Relaxed surfaces of Sr3Fe2Se6O18 (R-3c)

Miller indices refer to the conventional cell with roughly a = 8.9 Å, c = 40.2 Å. A slab's termination, or an adsorbate's site, needn't be the most stable one. Unless it was free, the lattice is the bulk crystal's, which may come from another functional.

A (10-14) slab (8 Fe, 72 O, 24 Se and 12 Sr atoms), relaxed in r2SCAN+U with the first 60 atoms held:
116
Lattice="8.8234 0 0 0 16.6171 0 0 0 27.6609" pbc="T T F"
Se 6.926 4.772 9.221
Se 1.898 13.08 9.221
O 7.253 8.039 9.554
O 1.57 16.348 9.554
Se 3.167 0.065 10.126
O 8.294 5.35 10.107
Se 5.656 8.374 10.126
O 0.529 13.658 10.107
O 2.95 4.498 10.389
O 5.874 12.806 10.389
Sr 0.773 3.093 10.542
Fe 4.412 3.093 10.542
O 5.784 4.593 10.512
Fe 0 7.247 10.542
Fe 4.412 11.401 10.542
Sr 8.05 11.401 10.542
O 3.04 12.902 10.512
Fe 0 15.556 10.542
O 5.784 1.592 10.572
O 3.04 9.901 10.572
O 2.95 1.688 10.696
O 5.874 9.997 10.696
O 8.294 0.836 10.978
Se 3.167 6.12 10.958
O 0.529 9.145 10.978
Se 5.656 14.429 10.958
O 1.57 6.455 11.531
O 7.253 14.763 11.531
Se 6.926 1.414 11.864
Se 1.898 9.723 11.864
O 7.501 2.944 12.18
O 1.323 11.253 12.18
O 7.783 7.017 12.255
O 1.041 15.326 12.255
O 3.909 5.987 12.443
O 4.915 14.296 12.443
O 4.502 3.145 12.573
O 4.321 11.453 12.573
O 1.826 3.479 12.868
O 6.998 11.787 12.868
Sr 6.231 5.025 13.032
Sr 2.592 13.333 13.032
Se 3.142 2.735 13.566
Se 7.554 8.135 13.555
Se 5.682 11.044 13.566
Se 1.27 16.444 13.555
Sr 1.819 5.846 14.089
Sr 7.004 14.154 14.089
O 6.237 7.392 14.253
O 2.586 15.701 14.253
O 0.09 7.726 14.548
O 8.733 16.034 14.548
O 8.32 4.883 14.678
O 0.503 13.192 14.678
O 3.371 3.854 14.866
O 3.089 7.926 14.941
O 5.452 12.162 14.866
O 5.734 16.235 14.941
Se 6.309 1.148 15.257
Se 2.514 9.457 15.257
O 3.575 2.079 6.322
O 5.249 10.39 6.321
O 8.012 0.251 6.64
O 0.813 8.56 6.639
Sr 1.789 0.472 7.116
O 8.081 6.504 7.103
Sr 7.034 8.781 7.115
O 0.742 14.812 7.105
Se 0.862 6.94 7.201
Se 7.961 15.248 7.201
Se 3.224 3.325 7.398
Se 5.6 11.634 7.398
Sr 6.205 1.257 8.15
O 1.825 2.734 8.154
Sr 2.618 9.564 8.15
O 6.999 11.043 8.154
O 3.907 0.169 8.624
O 4.513 3.059 8.554
O 4.916 8.477 8.624
O 4.311 11.367 8.554
O 7.511 3.228 8.91
O 1.179 7.354 8.873
O 1.313 11.536 8.91
O 7.643 15.661 8.873
O 6.026 4.352 15.737
O 2.797 12.66 15.738
O 4.949 1.726 16.157
Se 7.644 4.755 16.211
O 3.874 10.034 16.158
Se 1.179 13.064 16.212
O 7.482 0.959 16.494
Fe 4.313 3.577 16.518
Fe 0.041 7.8 16.515
O 1.34 9.267 16.493
Fe 4.511 11.885 16.518
Fe 8.782 16.11 16.515
Sr 5.162 7.754 16.597
Sr 3.661 16.063 16.598
O 7.407 6.39 16.723
O 1.416 14.699 16.723
O 1.359 6.338 16.808
O 7.466 14.647 16.808
O 1.44 0.674 16.924
O 7.385 8.981 16.927
O 3.883 5.425 17.04
O 4.941 13.733 17.04
Se 1.285 2.422 17.357
Se 7.539 10.729 17.358
O 2.996 2.726 17.596
O 5.828 11.035 17.597
Se 2.602 6.093 18.036
Se 6.222 14.401 18.036
O 3.271 7.571 18.271
O 5.553 15.88 18.271
O 0.662 2.42 18.838
O 8.161 10.728 18.839

A (10-14) slab (8 Fe, 72 O, 24 Se and 12 Sr atoms), relaxed in r2SCAN+U with the first 38 atoms held:
116
Lattice="8.8234 0 0 0 16.6171 0 0 0 27.6609" pbc="T T F"
O 0.662 2.42 6.323
O 8.161 10.728 6.321
O 3.271 7.571 6.89
O 5.553 15.88 6.89
Se 2.602 6.093 7.125
Se 6.222 14.401 7.125
O 2.996 2.726 7.565
O 5.828 11.035 7.564
Se 1.285 2.422 7.804
Se 7.539 10.729 7.803
O 3.883 5.425 8.121
O 4.941 13.733 8.121
O 1.44 0.674 8.236
O 7.385 8.981 8.234
O 1.359 6.338 8.353
O 7.407 6.39 8.438
O 7.466 14.647 8.352
O 1.416 14.699 8.438
Fe 4.313 3.577 8.643
Fe 0.041 7.8 8.645
Sr 5.162 7.754 8.564
Fe 4.511 11.885 8.642
Sr 3.661 16.063 8.563
Fe 8.782 16.11 8.646
O 7.482 0.959 8.667
O 1.34 9.267 8.668
Se 7.644 4.755 8.949
Se 1.179 13.064 8.949
O 4.949 1.726 9.004
O 3.874 10.034 9.003
O 6.026 4.352 9.424
O 2.797 12.66 9.423
Se 6.309 1.148 9.904
Se 2.514 9.457 9.904
O 3.089 7.926 10.22
O 5.734 16.235 10.22
O 3.371 3.854 10.295
O 5.452 12.162 10.295
O 8.322 4.882 10.473
O 0.501 13.191 10.473
O 0.076 7.739 10.632
O 8.748 16.048 10.632
O 6.224 7.388 10.916
O 2.599 15.696 10.915
Sr 1.829 5.838 10.981
Sr 6.994 14.147 10.981
Se 3.109 2.697 11.566
Se 5.714 11.005 11.565
Se 7.537 8.094 11.653
Se 1.287 16.403 11.653
Sr 6.244 4.943 12.061
Sr 2.58 13.251 12.061
O 1.807 3.444 12.272
O 7.017 11.752 12.272
O 4.488 3.071 12.538
O 4.336 11.379 12.538
O 3.912 5.921 12.65
O 4.912 14.23 12.65
O 7.783 6.948 12.913
O 1.041 15.256 12.912
O 7.521 2.865 12.968
O 1.303 11.173 12.968
Se 6.944 1.333 13.268
Se 1.88 9.642 13.268
O 1.573 6.404 13.564
O 7.25 14.713 13.564
Se 3.173 6.059 14.137
Se 5.651 14.368 14.136
O 8.255 0.764 14.242
O 0.569 9.073 14.242
O 5.744 1.518 14.51
O 2.927 1.629 14.451
O 3.08 9.826 14.51
O 5.897 9.938 14.451
Sr 0.768 3.07 14.631
Fe 4.399 3.067 14.563
O 5.795 4.515 14.59
Fe 0.06 7.14 14.64
Fe 4.425 11.375 14.563
Sr 8.056 11.379 14.631
O 3.029 12.823 14.59
Fe 8.764 15.448 14.64
O 2.941 4.441 14.697
O 5.883 12.75 14.696
Se 5.708 8.301 14.947
Se 3.116 16.61 14.946
O 8.257 5.279 15.038
O 0.567 13.588 15.037
O 7.298 8.018 15.561
O 1.525 16.326 15.561
Se 6.891 4.721 15.93
Se 1.933 13.029 15.929
O 7.477 3.185 16.265
O 1.239 7.192 16.28
O 1.347 11.494 16.265
O 7.584 15.499 16.28
O 3.897 0.051 16.435
O 4.926 8.36 16.436
O 4.516 3.015 16.553
O 4.308 11.324 16.553
Sr 6.177 1.164 16.928
Sr 2.647 9.473 16.928
O 1.839 2.702 17.012
O 6.986 11.011 17.011
Se 3.264 3.248 17.751
Se 5.56 11.557 17.75
Sr 1.808 0.398 17.977
O 8.081 6.434 18.022
Se 0.865 6.866 17.962
Sr 7.016 8.708 17.978
O 0.743 14.742 18.021
Se 7.959 15.174 17.962
O 8.023 0.198 18.443
O 0.802 8.507 18.444
O 3.639 1.957 18.765
O 5.186 10.267 18.765

A (10-14) slab with OH added as an adsorbate (8 Fe, 1 H, 73 O, 24 Se and 12 Sr atoms, net moment 1 μB), relaxed in r2SCAN+U with the first 28 atoms held:
118
Lattice="8.8234 0 0 0 16.6171 0 0 0 27.6609" pbc="T T F"
O 3.575 2.079 6.322
O 5.249 10.39 6.321
O 8.012 0.251 6.64
O 0.813 8.56 6.639
Sr 1.789 0.472 7.116
O 8.081 6.504 7.103
Sr 7.034 8.781 7.115
O 0.742 14.812 7.105
Se 0.862 6.94 7.201
Se 7.961 15.248 7.201
Se 3.224 3.325 7.398
Se 5.6 11.634 7.398
Sr 6.205 1.257 8.15
O 1.825 2.734 8.154
Sr 2.618 9.564 8.15
O 6.999 11.043 8.154
O 3.907 0.169 8.624
O 4.513 3.059 8.554
O 4.916 8.477 8.624
O 4.311 11.367 8.554
O 7.511 3.228 8.91
O 1.179 7.354 8.873
O 1.313 11.536 8.91
O 7.643 15.661 8.873
Se 6.926 4.772 9.221
Se 1.898 13.08 9.221
O 7.253 8.039 9.554
O 1.57 16.348 9.554
Se 3.163 0.051 10.131
O 8.288 5.336 10.108
Se 5.657 8.367 10.131
O 0.533 13.643 10.108
O 2.955 4.499 10.425
O 5.868 12.816 10.441
Sr 0.783 3.109 10.512
Fe 4.417 3.116 10.543
O 5.81 4.574 10.544
Fe 0.037 7.217 10.505
Sr 8.031 11.434 10.545
O 3.011 12.885 10.542
Fe 8.782 15.511 10.52
O 5.781 1.581 10.594
O 3.035 9.879 10.591
Fe 4.408 11.436 10.56
O 2.954 1.677 10.671
O 5.87 9.985 10.668
O 8.295 0.822 10.955
Se 3.172 6.117 10.994
O 0.519 9.122 10.977
Se 5.666 14.429 11.038
O 1.573 6.458 11.567
O 7.268 14.76 11.604
Se 6.946 1.395 11.872
Se 1.883 9.705 11.878
O 7.519 2.929 12.184
O 7.776 6.972 12.236
O 1.302 11.233 12.188
O 1.079 15.308 12.205
O 3.915 5.979 12.482
O 4.922 14.281 12.52
O 4.494 3.125 12.571
O 4.312 11.431 12.563
O 1.804 3.497 12.837
O 7.006 11.776 12.863
Sr 6.25 4.982 13.087
Sr 2.568 13.306 13.075
Se 1.316 16.484 13.436
Se 3.112 2.753 13.534
Se 7.524 8.153 13.452
Se 5.686 11.034 13.558
Sr 1.826 5.9 14.136
O 6.235 7.445 14.227
O 2.636 15.801 14.179
Sr 6.934 14.176 14.287
O 0.075 7.829 14.486
O 8.789 16.131 14.473
O 3.368 3.926 14.788
O 8.343 4.938 14.782
O 5.436 12.135 14.834
O 0.448 13.244 14.811
O 5.824 16.388 14.935
O 3.066 7.993 14.964
Se 6.419 1.298 15.281
Se 2.534 9.549 15.32
O 2.834 12.807 15.593
O 6.01 4.506 15.756
O 5.038 1.863 16.175
O 3.912 10.08 16.199
Se 7.618 4.855 16.287
Se 1.281 13.182 16.263
Fe 0.067 7.85 16.439
Fe 0.075 16.228 16.439
O 7.587 1.086 16.506
Fe 4.299 3.667 16.458
Sr 5.139 7.788 16.503
O 1.327 9.332 16.54
Sr 3.738 16.175 16.492
Fe 4.421 12.053 16.606
O 5.19 13.929 16.7
O 1.531 14.834 16.697
O 1.538 0.823 16.823
O 1.342 6.413 16.799
O 7.409 6.514 16.752
O 7.386 9.08 16.92
O 7.631 14.812 16.869
O 3.854 5.533 16.969
Se 1.312 2.507 17.396
Se 7.627 10.709 17.485
O 3.016 2.875 17.595
O 6.048 11.283 17.63
Se 6.259 14.53 17.942
Se 2.612 6.177 18.012
O 5.565 15.993 18.202
O 3.279 7.657 18.252
O 3.534 12.113 18.264
H 3.244 11.281 18.652
O 0.757 2.363 18.898
O 8.331 10.625 18.941

A (10-14) slab with OH added as an adsorbate (8 Fe, 1 H, 73 O, 24 Se and 12 Sr atoms, net moment 3 μB), relaxed in r2SCAN+U with the first 28 atoms held:
118
Lattice="8.8234 0 0 0 16.6171 0 0 0 27.6609" pbc="T T F"
O 3.575 2.079 6.322
O 5.249 10.39 6.321
O 8.012 0.251 6.64
O 0.813 8.56 6.639
Sr 1.789 0.472 7.116
O 8.081 6.504 7.103
Sr 7.034 8.781 7.115
O 0.742 14.812 7.105
Se 0.862 6.94 7.201
Se 7.961 15.248 7.201
Se 3.224 3.325 7.398
Se 5.6 11.634 7.398
Sr 6.205 1.257 8.15
O 1.825 2.734 8.154
Sr 2.618 9.564 8.15
O 6.999 11.043 8.154
O 3.907 0.169 8.624
O 4.513 3.059 8.554
O 4.916 8.477 8.624
O 4.311 11.367 8.554
O 7.511 3.228 8.91
O 1.179 7.354 8.873
O 1.313 11.536 8.91
O 7.643 15.661 8.873
Se 6.926 4.772 9.221
Se 1.898 13.08 9.221
O 7.253 8.039 9.554
O 1.57 16.348 9.554
Se 3.164 0.055 10.132
O 8.295 5.335 10.098
Se 5.658 8.36 10.13
O 0.543 13.644 10.122
O 2.955 4.505 10.431
Sr 0.782 3.114 10.521
Fe 4.419 3.124 10.544
O 5.816 4.575 10.548
Fe 0.036 7.21 10.51
Sr 8.031 11.426 10.544
O 5.875 12.802 10.456
O 3.024 12.886 10.533
Fe 8.787 15.519 10.522
O 5.78 1.581 10.593
O 3.033 9.881 10.587
Fe 4.408 11.427 10.55
O 2.952 1.679 10.67
O 5.867 9.981 10.671
O 8.289 0.82 10.959
Se 3.168 6.121 11.008
O 0.516 9.125 10.969
Se 5.678 14.418 11.049
O 1.569 6.463 11.581
O 7.283 14.739 11.609
Se 6.938 1.395 11.876
Se 1.874 9.712 11.871
O 7.515 2.925 12.193
O 7.751 6.971 12.21
O 1.296 11.244 12.168
O 1.071 15.329 12.223
O 3.912 5.983 12.494
O 4.943 14.266 12.535
O 4.497 3.122 12.562
O 4.297 11.414 12.567
O 1.806 3.509 12.844
O 6.983 11.729 12.896
Sr 2.574 13.329 13.042
Sr 6.249 4.98 13.115
Se 7.501 8.151 13.432
Se 3.115 2.758 13.53
Se 1.301 16.487 13.473
Se 5.65 10.982 13.554
Sr 1.855 5.945 14.185
O 6.223 7.429 14.213
O 2.642 15.817 14.189
Sr 6.985 14.138 14.285
O 0.072 7.844 14.436
O 8.794 16.085 14.523
O 3.397 3.93 14.775
O 8.348 4.974 14.802
O 5.419 12.114 14.834
O 0.564 13.218 14.802
O 3.1 8.144 14.932
O 5.833 16.336 14.968
Se 6.446 1.24 15.329
Se 2.49 9.672 15.262
O 2.968 12.845 15.527
O 6.031 4.499 15.795
O 5.061 1.842 16.185
O 3.849 10.227 16.211
Se 7.633 4.913 16.314
Se 1.389 13.127 16.261
Fe 0.001 7.964 16.394
Fe 4.312 3.682 16.454
Sr 5.152 7.907 16.517
O 1.301 9.435 16.463
Fe 4.447 12.044 16.497
Sr 3.747 16.146 16.506
Fe 0.085 16.154 16.492
O 7.576 0.981 16.585
O 5.201 13.788 16.636
O 7.386 6.573 16.745
O 7.347 9.186 16.685
O 1.57 14.775 16.728
O 1.324 6.525 16.758
O 1.536 0.762 16.874
O 3.803 5.565 16.893
O 7.632 14.69 16.881
Se 7.518 10.942 17.022
Se 1.317 2.484 17.353
O 5.828 11.205 17.431
O 3.024 2.85 17.555
Se 6.274 14.341 17.94
Se 2.586 6.238 17.955
O 3.496 12.254 17.992
O 3.289 7.698 18.213
O 5.541 15.779 18.22
H 3.37 11.381 18.391
O 8.205 11.008 18.476
O 0.745 2.427 18.852

A (10-14) slab with OH added as an adsorbate (8 Fe, 1 H, 73 O, 24 Se and 12 Sr atoms, net moment 1 μB), relaxed in r2SCAN+U with the first 28 atoms held:
118
Lattice="8.8234 0 0 0 16.6171 0 0 0 27.6609" pbc="T T F"
O 3.575 2.079 6.322
O 5.249 10.39 6.321
O 8.012 0.251 6.64
O 0.813 8.56 6.639
Sr 1.789 0.472 7.116
O 8.081 6.504 7.103
Sr 7.034 8.781 7.115
O 0.742 14.812 7.105
Se 0.862 6.94 7.201
Se 7.961 15.248 7.201
Se 3.224 3.325 7.398
Se 5.6 11.634 7.398
Sr 6.205 1.257 8.15
O 1.825 2.734 8.154
Sr 2.618 9.564 8.15
O 6.999 11.043 8.154
O 3.907 0.169 8.624
O 4.513 3.059 8.554
O 4.916 8.477 8.624
O 4.311 11.367 8.554
O 7.511 3.228 8.91
O 1.179 7.354 8.873
O 1.313 11.536 8.91
O 7.643 15.661 8.873
Se 6.926 4.772 9.221
Se 1.898 13.08 9.221
O 7.253 8.039 9.554
O 1.57 16.348 9.554
Se 3.165 0.053 10.131
O 8.295 5.334 10.096
Se 5.658 8.362 10.131
O 0.537 13.641 10.111
O 2.954 4.501 10.427
Sr 0.784 3.111 10.514
Fe 4.417 3.122 10.545
O 5.814 4.576 10.547
Fe 0.037 7.209 10.507
Sr 8.03 11.43 10.548
O 5.872 12.803 10.469
O 3.019 12.886 10.54
Fe 8.787 15.517 10.519
O 5.78 1.582 10.591
O 3.036 9.89 10.592
Fe 4.407 11.43 10.557
O 2.954 1.676 10.67
O 5.866 9.983 10.673
O 8.292 0.819 10.955
Se 3.165 6.116 11.011
O 0.517 9.127 10.963
Se 5.678 14.42 11.067
O 1.563 6.455 11.577
O 7.285 14.743 11.616
Se 6.943 1.398 11.871
Se 1.872 9.713 11.871
O 7.519 2.931 12.179
O 7.748 6.967 12.202
O 1.294 11.245 12.171
O 1.089 15.314 12.2
O 3.902 5.967 12.498
O 4.492 3.123 12.569
O 4.306 11.426 12.591
O 4.948 14.265 12.556
O 1.798 3.487 12.836
O 6.988 11.753 12.914
Sr 6.24 4.98 13.104
Sr 2.573 13.324 13.057
Se 7.481 8.152 13.415
Se 1.346 16.498 13.421
Se 3.109 2.745 13.532
Se 5.662 11.003 13.577
O 2.675 15.815 14.149
Sr 1.808 5.908 14.177
O 6.192 7.431 14.178
Sr 6.981 14.207 14.321
O 0.035 7.84 14.434
O 0.009 16.144 14.473
O 3.358 3.913 14.786
O 8.318 4.968 14.814
O 0.558 13.264 14.831
O 2.999 8.03 14.896
O 5.449 12.137 14.872
O 5.887 16.439 14.914
Se 2.452 9.586 15.228
Se 6.465 1.354 15.279
O 2.952 12.865 15.585
O 5.994 4.548 15.793
O 3.843 10.132 16.067
O 5.075 1.901 16.164
Se 7.597 4.932 16.324
Se 1.37 13.227 16.296
Fe 8.792 7.963 16.39
Fe 0.136 16.29 16.431
O 7.632 1.127 16.505
Fe 4.297 3.712 16.459
Sr 5.085 7.867 16.452
O 1.273 9.399 16.471
Fe 4.449 12.073 16.533
Sr 3.803 16.226 16.458
O 7.28 9.208 16.642
O 5.31 13.976 16.594
O 1.602 0.887 16.748
O 7.349 6.595 16.739
O 1.619 14.875 16.696
O 1.257 6.506 16.782
O 3.749 5.585 16.87
O 7.725 14.857 16.877
Se 7.502 10.886 17.158
Se 1.371 2.523 17.463
O 5.798 11.248 17.522
O 3.079 2.892 17.64
Se 6.319 14.545 17.897
Se 2.547 6.248 17.955
O 3.494 12.281 18.056
O 3.245 7.713 18.195
O 5.607 15.995 18.184
O 8.067 10.769 18.664
H 3.809 11.646 18.715
O 0.867 2.227 18.958

A (10-14) slab with O added as an adsorbate (8 Fe, 73 O, 24 Se and 12 Sr atoms, net moment 2 μB), relaxed in r2SCAN+U with the first 28 atoms held:
117
Lattice="8.8234 0 0 0 16.6171 0 0 0 27.6609" pbc="T T F"
O 3.575 2.079 6.322
O 5.249 10.39 6.321
O 8.012 0.251 6.64
O 0.813 8.56 6.639
Sr 1.789 0.472 7.116
O 8.081 6.504 7.103
Sr 7.034 8.781 7.115
O 0.742 14.812 7.105
Se 0.862 6.94 7.201
Se 7.961 15.248 7.201
Se 3.224 3.325 7.398
Se 5.6 11.634 7.398
Sr 6.205 1.257 8.15
O 1.825 2.734 8.154
Sr 2.618 9.564 8.15
O 6.999 11.043 8.154
O 3.907 0.169 8.624
O 4.513 3.059 8.554
O 4.916 8.477 8.624
O 4.311 11.367 8.554
O 7.511 3.228 8.91
O 1.179 7.354 8.873
O 1.313 11.536 8.91
O 7.643 15.661 8.873
Se 6.926 4.772 9.221
Se 1.898 13.08 9.221
O 7.253 8.039 9.554
O 1.57 16.348 9.554
Se 3.165 0.054 10.131
O 8.295 5.334 10.096
Se 5.658 8.361 10.13
O 0.537 13.641 10.111
O 2.955 4.502 10.426
Sr 0.785 3.113 10.517
Fe 4.419 3.124 10.545
O 5.816 4.576 10.548
Fe 0.036 7.208 10.507
Sr 8.03 11.432 10.547
O 5.872 12.804 10.465
O 3.017 12.884 10.542
Fe 8.787 15.516 10.52
O 5.782 1.583 10.592
O 3.036 9.891 10.591
Fe 4.407 11.431 10.552
O 2.955 1.677 10.669
O 5.867 9.984 10.671
O 8.295 0.818 10.959
Se 3.167 6.118 11.01
O 0.515 9.13 10.953
Se 5.675 14.421 11.061
O 1.565 6.457 11.577
O 7.281 14.745 11.615
Se 6.945 1.401 11.873
Se 1.868 9.707 11.866
O 7.522 2.933 12.18
O 7.754 6.974 12.205
O 1.291 11.238 12.178
O 1.087 15.302 12.206
O 3.908 5.97 12.493
O 4.939 14.265 12.547
O 4.497 3.126 12.572
O 4.307 11.42 12.588
O 1.804 3.491 12.836
O 6.989 11.761 12.91
Sr 6.244 4.988 13.109
Sr 2.577 13.312 13.063
Se 7.501 8.156 13.425
Se 1.346 16.485 13.428
Se 3.114 2.749 13.534
Se 5.665 11.006 13.57
Sr 1.816 5.9 14.177
O 6.208 7.447 14.189
O 2.666 15.792 14.163
Sr 6.972 14.214 14.315
O 0.057 7.834 14.438
O 0.004 16.134 14.477
O 3.362 3.915 14.79
O 8.329 4.962 14.8
O 0.544 13.245 14.848
O 3.043 8.003 14.887
O 5.436 12.153 14.855
O 5.875 16.432 14.909
Se 2.482 9.559 15.193
Se 6.457 1.346 15.276
O 2.931 12.837 15.618
O 6.006 4.54 15.781
O 3.885 10.128 16.004
O 5.071 1.894 16.165
Se 7.612 4.923 16.312
Se 1.353 13.218 16.312
Fe 0.004 7.955 16.399
O 1.32 9.386 16.449
Fe 0.126 16.284 16.437
O 7.624 1.119 16.503
Fe 4.307 3.713 16.46
Sr 5.116 7.877 16.489
Fe 4.481 12.041 16.515
Sr 3.801 16.222 16.465
O 5.303 13.953 16.602
O 7.373 6.584 16.731
O 7.334 9.187 16.698
O 1.608 14.864 16.709
O 1.596 0.871 16.758
O 1.286 6.493 16.78
O 3.79 5.581 16.895
O 7.715 14.847 16.878
Se 7.531 10.903 17.107
Se 1.367 2.53 17.418
O 5.835 11.225 17.511
O 3.073 2.886 17.628
Se 6.319 14.521 17.904
Se 2.572 6.246 17.965
O 3.572 12.187 18.014
O 3.26 7.714 18.2
O 5.603 15.968 18.187
O 8.194 10.911 18.574
O 0.821 2.286 18.908

A (10-14) slab with O added as an adsorbate (8 Fe, 73 O, 24 Se and 12 Sr atoms, net moment 2 μB), relaxed in r2SCAN+U with the first 28 atoms held:
117
Lattice="8.8234 0 0 0 16.6171 0 0 0 27.6609" pbc="T T F"
O 3.575 2.079 6.322
O 5.249 10.39 6.321
O 8.012 0.251 6.64
O 0.813 8.56 6.639
Sr 1.789 0.472 7.116
O 8.081 6.504 7.103
Sr 7.034 8.781 7.115
O 0.742 14.812 7.105
Se 0.862 6.94 7.201
Se 7.961 15.248 7.201
Se 3.224 3.325 7.398
Se 5.6 11.634 7.398
Sr 6.205 1.257 8.15
O 1.825 2.734 8.154
Sr 2.618 9.564 8.15
O 6.999 11.043 8.154
O 3.907 0.169 8.624
O 4.513 3.059 8.554
O 4.916 8.477 8.624
O 4.311 11.367 8.554
O 7.511 3.228 8.91
O 1.179 7.354 8.873
O 1.313 11.536 8.91
O 7.643 15.661 8.873
Se 6.926 4.772 9.221
Se 1.898 13.08 9.221
O 7.253 8.039 9.554
O 1.57 16.348 9.554
Se 3.165 0.051 10.131
O 8.29 5.335 10.105
Se 5.658 8.363 10.131
O 0.543 13.643 10.123
O 2.952 4.495 10.428
Sr 0.784 3.111 10.515
Fe 4.418 3.121 10.544
O 5.812 4.573 10.546
Fe 0.035 7.212 10.51
Sr 8.031 11.431 10.55
O 5.877 12.81 10.453
O 3.025 12.887 10.531
Fe 8.786 15.516 10.523
O 5.784 1.58 10.593
O 3.033 9.884 10.585
Fe 4.414 11.428 10.551
O 2.955 1.673 10.674
O 5.871 9.984 10.667
O 8.297 0.82 10.963
Se 3.169 6.115 10.997
O 0.517 9.126 10.97
Se 5.681 14.426 11.045
O 1.569 6.454 11.57
O 7.283 14.75 11.614
Se 6.944 1.398 11.874
Se 1.877 9.71 11.87
O 7.517 2.93 12.188
O 7.759 6.975 12.223
O 1.298 11.242 12.174
O 1.088 15.311 12.223
O 3.911 5.973 12.482
O 4.936 14.279 12.528
O 4.496 3.12 12.57
O 4.302 11.42 12.557
O 1.804 3.487 12.847
O 6.99 11.774 12.892
Sr 2.589 13.308 13.032
Sr 6.246 4.99 13.103
Se 7.506 8.158 13.443
Se 3.118 2.749 13.538
Se 1.327 16.454 13.483
Se 5.66 11.034 13.569
Sr 1.828 5.914 14.155
O 6.225 7.446 14.228
O 2.652 15.758 14.207
Sr 6.931 14.174 14.331
O 0.065 7.849 14.461
O -0.001 16.037 14.524
O 3.382 3.925 14.786
O 8.342 4.968 14.806
O 5.392 12.17 14.822
O 3.09 7.984 14.921
O 5.857 16.405 14.942
O 0.42 13.121 15.016
Se 2.531 9.544 15.224
Se 6.446 1.318 15.29
O 2.892 12.825 15.501
O 6.023 4.521 15.785
O 3.906 10.116 16.07
O 5.071 1.876 16.188
Se 7.626 4.915 16.318
Fe 0.055 7.931 16.424
Se 1.408 13.134 16.366
O 7.625 1.094 16.506
Fe 4.32 3.699 16.456
Sr 5.137 7.878 16.542
O 1.354 9.355 16.461
Fe 0.084 16.217 16.486
Sr 3.784 16.182 16.508
Fe 4.38 12.085 16.552
O 5.273 13.937 16.626
O 1.563 0.787 16.841
O 1.322 6.453 16.787
O 7.395 6.571 16.753
Se 7.459 10.931 16.804
O 1.586 14.785 16.781
O 3.83 5.546 16.95
O 7.412 9.169 16.875
O 7.664 14.828 16.944
Se 1.348 2.499 17.356
O 5.928 11.22 17.474
O 3.041 2.853 17.579
O 3.485 12.254 17.916
Se 2.587 6.203 17.994
O 8.507 11.448 17.969
Se 6.265 14.487 17.954
O 3.265 7.672 18.244
O 5.553 15.938 18.246
O 0.745 2.41 18.846

A (10-14) slab with O added as an adsorbate (8 Fe, 73 O, 24 Se and 12 Sr atoms, net moment 2 μB), relaxed in r2SCAN+U with the first 28 atoms held:
117
Lattice="8.8234 0 0 0 16.6171 0 0 0 27.6609" pbc="T T F"
O 3.575 2.079 6.322
O 5.249 10.39 6.321
O 8.012 0.251 6.64
O 0.813 8.56 6.639
Sr 1.789 0.472 7.116
O 8.081 6.504 7.103
Sr 7.034 8.781 7.115
O 0.742 14.812 7.105
Se 0.862 6.94 7.201
Se 7.961 15.248 7.201
Se 3.224 3.325 7.398
Se 5.6 11.634 7.398
Sr 6.205 1.257 8.15
O 1.825 2.734 8.154
Sr 2.618 9.564 8.15
O 6.999 11.043 8.154
O 3.907 0.169 8.624
O 4.513 3.059 8.554
O 4.916 8.477 8.624
O 4.311 11.367 8.554
O 7.511 3.228 8.91
O 1.179 7.354 8.873
O 1.313 11.536 8.91
O 7.643 15.661 8.873
Se 6.926 4.772 9.221
Se 1.898 13.08 9.221
O 7.253 8.039 9.554
O 1.57 16.348 9.554
Se 3.164 0.054 10.131
O 8.293 5.335 10.099
Se 5.658 8.363 10.131
O 0.542 13.644 10.12
O 2.955 4.504 10.431
O 5.874 12.811 10.443
Sr 0.782 3.114 10.517
Fe 4.418 3.123 10.542
O 5.816 4.575 10.548
Fe 0.034 7.212 10.51
Sr 8.031 11.427 10.543
O 3.022 12.887 10.533
Fe 8.788 15.518 10.521
O 5.781 1.581 10.592
O 3.035 9.881 10.587
Fe 4.411 11.428 10.555
O 2.952 1.678 10.67
O 5.869 9.983 10.667
O 8.292 0.821 10.961
Se 3.165 6.12 11.013
O 0.518 9.124 10.97
Se 5.678 14.425 11.037
O 1.564 6.459 11.583
O 7.282 14.747 11.604
Se 6.94 1.395 11.875
Se 1.877 9.712 11.87
O 7.514 2.925 12.193
O 7.749 6.971 12.214
O 1.3 11.244 12.168
O 1.076 15.318 12.225
O 3.905 5.976 12.501
O 4.939 14.276 12.522
O 4.494 3.121 12.561
O 4.306 11.427 12.562
O 1.8 3.501 12.839
O 6.996 11.754 12.877
Sr 2.587 13.317 13.043
Sr 6.244 4.98 13.112
Se 7.487 8.152 13.433
Se 3.11 2.749 13.523
Se 1.306 16.472 13.477
Se 5.667 11.015 13.563
Sr 1.839 5.936 14.187
O 6.21 7.426 14.212
O 2.642 15.797 14.199
Sr 6.985 14.126 14.261
O 0.056 7.849 14.446
O 8.795 16.069 14.522
O 3.384 3.915 14.774
O 8.334 4.973 14.806
O 5.437 12.13 14.835
O 0.565 13.195 14.824
O 3.074 8.125 14.933
O 5.83 16.322 14.971
Se 6.445 1.228 15.32
Se 2.473 9.658 15.255
O 2.964 12.794 15.541
O 6.019 4.502 15.802
O 3.883 10.211 16.13
O 5.063 1.837 16.173
Se 7.62 4.918 16.32
Se 1.383 13.117 16.284
Fe 8.81 7.965 16.402
Fe 4.304 3.674 16.45
Sr 5.129 7.893 16.519
O 1.293 9.429 16.468
Fe 0.079 16.148 16.486
Sr 3.744 16.164 16.513
O 7.575 0.974 16.579
Fe 4.4 12.038 16.574
O 7.37 6.578 16.746
O 7.319 9.191 16.706
O 5.171 13.796 16.663
O 1.576 14.765 16.733
O 1.296 6.518 16.76
O 1.527 0.753 16.869
O 3.772 5.548 16.883
Se 7.497 10.953 16.95
O 7.625 14.679 16.878
Se 1.317 2.474 17.362
O 5.827 11.265 17.466
O 3.03 2.819 17.553
O 3.525 12.172 17.935
Se 6.273 14.356 17.948
Se 2.562 6.222 17.955
O 3.271 7.676 18.212
O 5.557 15.804 18.213
O 8.226 11.107 18.377
O 0.755 2.406 18.864
